Relaxed structures: amorphous In71Si29 oxide

A learned potential made each cell by melting and quenching, and DFT then relaxed it at 0 K.

A cell of the glass, with its volume free (In28O64Si11), relaxed in r2SCAN+rVV10:
103
Lattice="11.059 0 0 0 11.059 0 0 0 11.059" pbc="T T T"
O 0.504 3.809 0.211
In 1.53 8.435 0.2
In 10.241 5.478 0.318
Si 8.706 0.672 0.428
O 1.23 6.233 0.419
O 5.606 9.545 0.353
Si 1.897 4.701 0.491
O 8.777 6.778 0.929
O 7.327 1.385 0.986
O 6.294 4.175 1.219
O 10.849 8.91 1.158
O 9.021 3.961 1.317
O 3.116 9.343 1.334
O 4.446 1.256 1.384
O 9.878 0.753 1.544
Si 4.723 9.118 1.66
O 2.26 4.457 2.044
O 5.266 7.608 1.986
In 7.751 5.47 2.293
In 5.844 2.525 2.383
In 3.081 0.261 2.599
In 9.675 2.501 2.838
In 10.428 10.1 2.78
O 1.552 1.988 2.951
O 4.913 10.069 2.981
Si 1.547 3.588 3.199
O 11.027 4.049 3.421
Si 5.291 6.851 3.445
O 6.076 5.472 3.49
O 1.401 10.135 3.474
O 3.718 6.594 3.746
O 7.828 2.971 3.833
O 8.858 6.196 3.897
O 10.122 0.866 4.083
O 4.795 2.61 4.066
O 9.083 9.258 4.084
O 2.332 4.215 4.474
O 6.063 7.823 4.503
O 3.144 0.695 4.698
Si 2.74 5.77 4.716
O 1.368 6.686 4.66
In 1.064 0.813 4.88
In 10.543 5.674 4.91
In 5.502 9.787 5.016
In 1.655 8.782 5.174
Si 4.349 1.651 5.274
In 8.142 7.648 5.272
Si 7.893 3.039 5.483
In 9.129 10.746 5.603
O 3.682 9.038 5.673
O 5.515 0.64 5.799
O 0.714 2.455 5.949
O 9.373 3.848 5.876
O 0.174 10.241 5.921
O 8.252 1.582 6.142
O 3.468 5.594 6.15
O 7.392 9.539 6.138
O 6.598 3.607 6.268
O 9.92 7.037 6.423
O 3.865 2.462 6.608
Si 10.769 3.397 6.712
O 0.548 4.807 6.822
In 5.448 5.495 6.772
O 7.187 6.483 6.822
O 1.506 8.281 7.207
In 2.651 4.096 7.506
O 2.257 10.912 7.614
In 3.618 9.205 7.723
O 9.38 10.766 7.866
In 5.474 2.341 8.042
In 0.276 6.764 8.02
In 0.331 9.957 8.048
O 10.381 2.775 8.145
O 4.448 7.1 8.134
In 8.586 1.727 8.246
In 7.4 9.858 8.211
O 4.652 4.316 8.309
In 8.115 5.846 8.54
O 1.955 2.47 8.62
O 5.42 9.475 8.738
O 6.797 0.776 8.754
Si 2.456 0.923 8.832
O 7.866 3.689 8.772
O 2.104 5.844 8.76
O 3.998 0.857 9.235
O 7.898 8.086 9.249
O 10.009 5.777 9.335
Si 3.276 6.852 9.25
O 11.014 8.47 9.516
O 2.729 8.38 9.571
O 1.224 0.408 9.86
In 0.273 2.279 9.959
In 5.854 7.8 9.989
O 6.65 5.826 10.063
O 5.728 2.632 10.181
O 9.272 1.749 10.347
In 4.964 4.591 10.498
O 4.088 6.559 10.643
In 5.472 0.541 10.693
O 3.014 4.045 10.663
In 7.63 3.368 10.803
In 9.304 8.455 10.793
O 8.393 10.309 10.858

A cell of the glass, with its volume free (In28O64Si11), relaxed in r2SCAN+rVV10:
103
Lattice="11.0011 0 0 0 11.0011 0 0 0 11.0011" pbc="T T T"
In 2.631 1.2 0.053
O 7.159 0.461 0.185
In 5.749 2.023 0.241
O 0.647 5.645 0.319
O 9.861 7.519 0.326
O 1.631 2.873 0.498
O 4.074 4.648 0.606
In 5.901 5.633 0.551
In 2.806 8.887 1.023
O 7.77 6.029 1.228
O 10.084 10.71 1.232
O 4.222 1.208 1.419
O 7.7 9.236 1.388
O 9.458 2.686 1.568
O 2.355 7.008 1.678
In 8.362 0.924 1.894
Si 1.058 6.089 1.877
In 7.959 4.068 2.056
O 6.689 2.297 2.181
In 0.435 2.851 2.158
In 8.893 7.606 2.194
O 1.408 9.629 2.433
O 1.642 4.71 2.538
O 4.088 9.267 2.614
Si 10.968 10.327 2.57
In 3.748 4.805 2.738
O 5.858 4.93 2.724
O 10.738 6.404 2.782
O 0.337 0.846 3.079
In 5.934 8.831 3.288
In 5.031 1.48 3.362
O 9.998 9.262 3.368
O 6.498 10.818 3.375
O 7.314 7.456 3.672
O 8.597 4.581 3.927
O 8.715 0.934 3.972
O 3.852 3.123 3.972
O 3.953 6.26 4.238
In 2.657 9.759 4.174
O 0.392 3.147 4.257
In 6.817 5.582 4.511
In 10.55 5.04 4.622
O 1.817 7.864 4.63
Si 7.427 0.223 4.686
O 3.625 0.515 4.786
In 10.518 1.334 5.001
Si 2.71 6.627 5.185
In 10.752 8.512 5.249
O 6.41 1.364 5.335
In 2.547 2.474 5.349
O 0.819 10.377 5.251
O 9.608 6.778 5.371
O 4.951 9.082 5.388
O 1.771 5.35 5.589
O 7.822 9.962 5.572
O 7.173 4.433 6.345
O 6.038 6.688 6.336
O 1.013 1.842 6.507
Si 4.956 7.877 6.469
O 3.456 7.201 6.588
In 4.767 0.002 6.654
O 9.303 1.418 6.74
O 10.301 4.474 6.814
O 3.835 1.92 7.083
In 7.43 2.28 7.06
In 8.747 5.892 7.103
O 0.618 7.569 7.108
O 10.299 9.654 7.324
In 1.085 10.892 7.327
O 2.946 10.024 7.504
In 1.077 5.457 7.622
In 8.206 10.029 7.63
O 6.524 0.269 7.797
In 5.77 5.18 7.908
O 8.787 7.9 7.9
O 5.207 8.534 7.944
In 10.622 2.629 8.097
Si 10.436 8.096 8.192
O 5.979 2.998 8.343
Si 4.372 2.75 8.362
O 3.874 4.304 8.359
In 2.408 8.273 8.533
O 1.182 3.778 8.825
O 7.668 5.315 8.841
O 8.672 2.829 8.946
O 10.432 6.455 8.965
O 0.413 0.897 9.053
O 2.315 6.331 9.078
O 0.454 8.739 9.351
Si 5.243 8.16 9.538
O 5.497 6.564 9.673
O 4.129 1.965 9.779
Si 8.201 4.112 9.798
O 8.753 9.987 9.802
O 3.811 8.55 10.176
O 6.358 9.08 10.176
In 2.41 4.609 10.301
In 10.787 10.419 10.326
O 9.445 4.745 10.62
Si 10.252 6.172 10.572
O 6.966 3.766 10.858
Si 7.544 9.881 10.907
O 1.882 10.364 10.883

A cell of the glass, with its volume free (In26O61Si11), relaxed in r2SCAN+rVV10:
98
Lattice="10.9299 0 0 0 10.9299 0 0 0 10.9299" pbc="T T T"
O 5.21 1.633 -0.001
O 0.602 0.655 0.209
O 3.104 5.063 0.19
O 10.769 4.669 0.278
O 0.742 8.919 0.32
O 5.726 7.033 0.414
O 2.895 10.514 0.359
In 1.578 3.577 0.69
Si 1.35 10.308 0.943
In 9.754 1.436 1.102
In 9.766 7.916 1.059
O 8.391 3.314 1.422
O 5.77 3.989 1.394
O 8.472 6.28 1.546
O 7.664 0.719 1.599
O 9.547 9.946 1.564
In 4.126 0.868 1.674
O 2.65 2.281 1.824
In 5.468 8.642 1.81
In 6.503 5.78 2
O 0.011 2.821 2.23
In 9.8 4.753 2.212
O 0.059 6.677 2.199
Si 8.203 10.32 2.413
In 6.762 2.469 2.521
O 7.352 8.997 2.531
O 1.356 10.492 2.561
O 4.396 10.039 2.74
O 5.426 7.095 3.236
O 2.355 7.809 3.22
O 5.034 1.804 3.337
In 1.34 1.589 3.36
Si 1.109 6.869 3.39
O 1.524 5.322 3.668
O 8.62 0.056 3.841
O 7.04 5.201 4.148
In 2.932 9.519 4.12
O 7.687 2.673 4.441
O 9.577 4.702 4.401
O 2.328 3.038 4.569
O 2.676 0.513 4.739
O 0.174 7.308 4.731
O 10.893 0.944 4.921
Si 8.086 4.184 4.858
Si 2.078 4.553 4.968
In 6.434 7.043 5.029
Si 9.502 0.164 5.16
In 4.117 1.931 5.24
O 3.487 5.192 5.475
O 6.953 8.99 5.57
O 9.853 9.544 5.641
O 1.568 9.293 5.848
O 5.749 0.613 5.889
Si 0.174 8.517 5.854
O 4.374 9.25 6.062
O 0.99 4.674 6.2
In 10.158 5.775 6.211
O 5.271 3.4 6.321
Si 5.841 9.97 6.293
O 8.7 0.764 6.435
In 1.416 0.621 6.505
O 8.108 4.102 6.518
O 8.274 6.759 6.499
In 7.051 2.13 6.576
Si 4.511 4.809 6.69
O 5.617 6.009 6.745
O 2.887 1.992 7.086
O 10.642 7.693 7.179
In 8.249 8.677 7.473
O 0.246 1.903 7.764
O 6.486 9.89 7.812
In 1.669 3.474 7.949
In 3.378 9.103 7.933
O 3.616 4.738 8.061
In 7.29 5.576 8.057
O 1.473 10.348 8.31
In 9.488 0.949 8.467
O 2.011 7.712 8.527
O 7.314 1.691 8.644
O 9.451 9.806 8.735
O 4.113 10.884 8.654
O 0.8 5.186 8.881
O 9.041 4.856 9.145
O 7.239 7.461 9.068
O 4.57 7.672 9.103
In 0.305 8.721 9.143
O 6.248 4.335 9.427
In 5.958 0.264 9.48
In 2.935 6.214 9.451
In 2.442 0.788 9.561
Si 10.42 5.451 9.81
O 2.506 2.803 9.864
Si 5.938 7.905 9.964
O 9.462 2.096 10.148
O 10.192 7.051 10.066
In 7.852 3.337 10.244
In 4.594 3.653 10.596
O 6.07 9.416 10.631

A cell of the glass, with its volume free (In28O64Si11), relaxed in r2SCAN+rVV10:
103
Lattice="10.9744 0 0 0 10.9744 0 0 0 10.9744" pbc="T T T"
In 8.397 9.634 0.042
O 1.614 1.024 0.147
O 9.273 5.128 0.094
In 5.375 0.275 0.404
O 10.25 10.494 0.386
In 3.937 8.138 0.472
O 2.202 9.44 0.691
O 1.152 5.488 1.049
O 10.545 2.924 1.129
O 6.766 5.72 1.05
O 7.429 0.194 1.263
In 6.011 3.363 1.312
In 9.137 1.379 1.539
O 4.988 1.704 1.83
O 5.037 9.565 1.773
In 10.267 5.005 1.945
O 10.692 7.67 1.967
O 8.207 8.726 2.008
In 0.561 9.53 1.954
In 1.228 1.9 2.099
O 3.52 7.202 2.203
O 2.637 3.276 2.29
In 2.907 5.269 2.274
O 4.923 4.526 2.643
O 7.731 2.843 2.662
O 10.767 0.421 2.764
Si 9.297 7.785 2.76
O 8.809 6.236 3.004
In 6.881 9.938 3.047
In 6.659 5.801 3.215
O 2.71 0.852 3.421
O 10.948 4.116 3.635
In 4.146 8.637 3.597
In 4.086 2.504 3.664
O 6.178 7.715 3.748
O 1.995 9.35 3.783
O 8.264 0.614 3.941
O 9.64 8.644 4.114
Si 7.578 2.132 4.162
O 2.264 5.365 4.33
O 6.023 1.791 4.575
Si 2.187 10.821 4.591
Si 0.769 4.86 4.811
O 5.778 9.875 4.812
In 10.005 10.642 4.803
O 6.112 4.756 4.933
O 0.867 0.383 5.309
O 8.334 2.986 5.319
O 0.164 6.289 5.328
O 3.9 7.437 5.302
O 3.585 3.139 5.576
In 4.133 5.119 5.602
O 3.35 10.537 5.703
In 1.907 7.471 5.918
In 6.098 7.856 5.931
O 7.8 6.57 5.988
In 9.561 7.569 5.985
O 0.658 3.792 6.073
In 5.56 0.463 6.157
O 8.455 9.513 6.218
O 0.311 8.736 6.498
In 9.956 2.722 6.622
O 9.7 0.702 6.72
In 7.128 4.713 6.772
O 2.576 5.637 7.094
O 5.385 6.12 7.187
Si 8.641 10.617 7.376
O 5.237 9.439 7.544
O 7.267 0.507 7.624
O 4.223 1.109 7.652
O 5.948 3.114 7.716
In 1.872 3.778 7.801
In 3.21 10.198 7.773
O 2.554 8.224 7.926
O 8.733 3.702 8.027
O 9.666 7.081 8.101
O 7.253 8.19 8.243
O 0.295 2.403 8.472
Si 4.698 2.406 8.541
In 3.842 6.58 8.489
In 0.339 8.46 8.554
O 9.424 10.089 8.74
O 3.514 3.404 8.917
Si 5.995 8.975 8.917
In 7.431 2.226 8.993
Si 8.334 7.207 8.997
O 1.421 10.365 9.142
O 7.49 5.814 9.256
O 0.893 4.9 9.456
In 10.734 0.646 9.585
O 5.049 7.907 9.717
O 5.488 1.825 9.878
In 10.211 3.647 9.903
O 6.549 10.039 9.991
O 3.798 10.53 10.047
O 9.07 1.771 10.197
O 0.673 7.48 10.264
O 3.029 6.3 10.415
Si 1.382 6.071 10.511
O 8.606 7.721 10.471
O 7.168 3.667 10.621
Si 2.276 10.643 10.576
Si 7.656 5.228 10.787
